Relaxed structures: Ccce AuSn4(010) on I4/mmm Ba2SnO4(001)

2 cells of AuSn4(010) on 5 of Ba2SnO4(001), with [10-1] along [2-10]; the film is strained by +0.6% and +0.3% in the plane and −0.3% along its normal. The learned potential PET-MAD placed the film on the substrate, for up to three pairs of terminations. DFT then relaxed up to 6 Å on each side of the interface, with the rest of the substrate held and the rest of the film rigid, and the same atoms of each slab alone.

The interface (8 Au, 30 Ba, 60 O and 47 Sn atoms), relaxed in r2SCAN+rVV10:
145
Lattice="4.1438 8.2876 0 -8.2876 4.1438 0 0 0 43.2" pbc="T T F"
O -0.004 0.004 6.687
O -4.148 4.147 6.687
O -0.004 4.147 6.687
O -4.148 8.291 6.687
O -0.004 8.291 6.687
Ba -2.071 2.072 6.785
Ba -6.215 6.216 6.785
Ba -2.071 6.216 6.785
Ba 2.072 6.216 6.785
Ba -2.071 10.36 6.785
Sn -0.004 0.001 8.726
O -4.146 2.074 8.729
O -0.002 2.074 8.729
O -6.219 4.144 8.729
Sn -4.148 4.145 8.726
O -2.075 4.144 8.729
Sn -0.004 4.145 8.726
O 2.069 4.144 8.729
O -4.146 6.217 8.729
O -0.002 6.217 8.729
Sn -4.148 8.289 8.726
O -2.075 8.288 8.729
Sn -0.004 8.289 8.726
O 2.069 8.288 8.729
O -4.146 10.361 8.729
Ba -2.076 2.071 10.671
Ba -6.22 6.215 10.671
Ba -2.076 6.215 10.671
Ba 2.068 6.215 10.671
Ba -2.076 10.359 10.671
O -0.001 0.005 10.795
O -4.145 4.149 10.795
O -0.001 4.149 10.795
O -4.145 8.292 10.795
O -0.001 8.292 10.795
O -2.072 2.072 13.292
O -6.216 6.216 13.292
O -2.072 6.216 13.292
O 2.072 6.216 13.292
O -2.072 10.359 13.292
Ba 0 0 13.416
Ba -4.144 4.144 13.416
Ba 0 4.144 13.416
Ba -4.144 8.288 13.416
Ba 0 8.288 13.416
O -4.144 2.072 15.363
Sn -2.072 2.072 15.363
O 0 2.072 15.363
O -6.216 4.144 15.363
O -2.072 4.144 15.363
O 2.072 4.144 15.363
Sn -6.216 6.216 15.363
O -4.144 6.216 15.363
Sn -2.072 6.216 15.363
O 0 6.216 15.363
Sn 2.072 6.216 15.363
O -2.072 8.288 15.363
O 2.072 8.288 15.363
O -4.144 10.359 15.363
Sn -2.072 10.359 15.363
Ba 0 0 17.309
Ba -4.144 4.144 17.309
Ba 0 4.144 17.309
Ba -4.144 8.288 17.309
Ba 0 8.288 17.309
O -2.072 2.072 17.434
O -6.216 6.216 17.434
O -2.072 6.216 17.434
O 2.072 6.216 17.434
O -2.072 10.359 17.434
O 0.067 4.085 19.916
O -4.21 4.196 19.917
O 0.001 8.284 19.92
O -4.153 8.341 19.955
O -4.133 12.37 19.955
Ba -2.058 2.047 20.061
Ba -6.215 6.213 20.063
Ba -2.085 6.235 20.061
Ba 2.089 6.204 20.062
Ba -2.088 10.365 20.062
O -2.071 4.141 21.868
O -0.001 6.212 21.924
O 0.003 10.356 21.924
O 0.011 2.032 22.031
Sn -0.003 4.127 21.968
Sn -4.139 4.154 21.968
O -4.154 6.248 22.031
Sn -4.152 8.299 22.032
O -2.105 8.281 22.035
Sn 0.001 8.284 21.972
O 2.107 8.287 22.034
Sn -4.134 12.413 22.032
O -6.232 4.135 22.053
O -6.199 8.289 22.052
O -4.143 10.356 22.152
Ba -2.117 2.144 24.001
O -4.06 4.113 23.969
O -0.081 4.167 23.968
Ba -2.025 6.137 24
Ba -6.217 6.212 23.975
Ba 1.916 6.261 23.969
O 0.001 8.284 23.977
Ba -1.913 10.305 23.969
O -8.24 4.176 24.208
O -4.191 8.247 24.208
Sn -7.883 4.17 26.352
Sn -4.548 8.239 26.352
Au -5.388 3.213 27.009
Au 1.241 5.043 27.004
Sn -0.092 2.753 27.329
Sn -4.056 5.505 27.322
Sn 2.013 7.578 27.477
Sn -2.012 8.964 27.478
Sn -2.96 2.104 27.603
Sn -1.187 6.148 27.604
Sn -6.597 3.804 30.139
Sn -5.838 8.586 30.138
Sn -0.295 2.333 30.25
Sn -3.85 5.91 30.247
Sn 2.497 7.959 30.317
Sn -2.497 8.571 30.318
Sn -3.877 2.45 30.355
Sn -0.27 5.797 30.356
Au -2.074 4.122 31.784
Au -6.215 6.194 31.791
Au 0.001 8.266 31.791
Au -4.146 10.338 31.784
Sn -2.393 1.699 33.326
Sn 0.361 3.804 33.29
Sn -7.957 4.476 33.338
Sn -4.494 4.46 33.301
Sn -1.741 6.548 33.338
Sn 1.722 6.532 33.301
Sn -4.465 7.914 33.326
Sn -1.711 10.019 33.29
Sn -3.373 2.175 36.126
Sn -6.996 3.994 36.142
Sn -0.78 6.066 36.142
Sn -5.445 8.391 36.126
Sn 0.125 3.355 36.171
Sn -4.282 4.884 36.196
Sn 1.934 6.956 36.196
Sn -1.947 9.57 36.171
Au -1.043 1.014 36.55
Au -3.115 7.229 36.55

The strained slab of Ccce AuSn4(010) alone (8 Au and 32 Sn atoms), relaxed in r2SCAN+rVV10:
40
Lattice="4.1438 8.2876 0 -8.2876 4.1438 0 0 0 23.04" pbc="T T F"
Au -5.186 3.07 6.728
Au 1.03 5.142 6.728
Sn -0.144 2.796 7.08
Sn -4.011 5.415 7.079
Sn 2.204 7.487 7.079
Sn -2.215 9.011 7.08
Sn -2.854 1.903 7.194
Sn -7.517 4.236 7.194
Sn -1.302 6.308 7.194
Sn -4.926 8.118 7.194
Sn -0.364 2.349 10.013
Sn -3.824 2.393 10.027
Sn -6.545 3.756 10.028
Sn -0.33 5.828 10.028
Sn -3.786 5.866 10.009
Sn 2.43 7.938 10.009
Sn -5.896 8.608 10.027
Sn -2.436 8.565 10.013
Au -2.077 4.108 11.523
Au -6.218 6.18 11.53
Au -0.002 8.252 11.53
Au -4.149 10.324 11.523
Sn 0.358 3.79 13.029
Sn -4.497 4.446 13.04
Sn 1.719 6.518 13.04
Sn -1.714 10.005 13.029
Sn -2.397 1.685 13.066
Sn -7.96 4.462 13.077
Sn -1.744 6.534 13.077
Sn -4.469 7.9 13.066
Sn -3.376 2.161 15.866
Sn 0.121 3.341 15.911
Sn -6.999 3.98 15.882
Sn -4.285 4.87 15.935
Sn -0.784 6.051 15.882
Sn 1.931 6.942 15.935
Sn -5.448 8.377 15.866
Sn -1.95 9.556 15.911
Au -1.046 1 16.289
Au -3.118 7.215 16.289
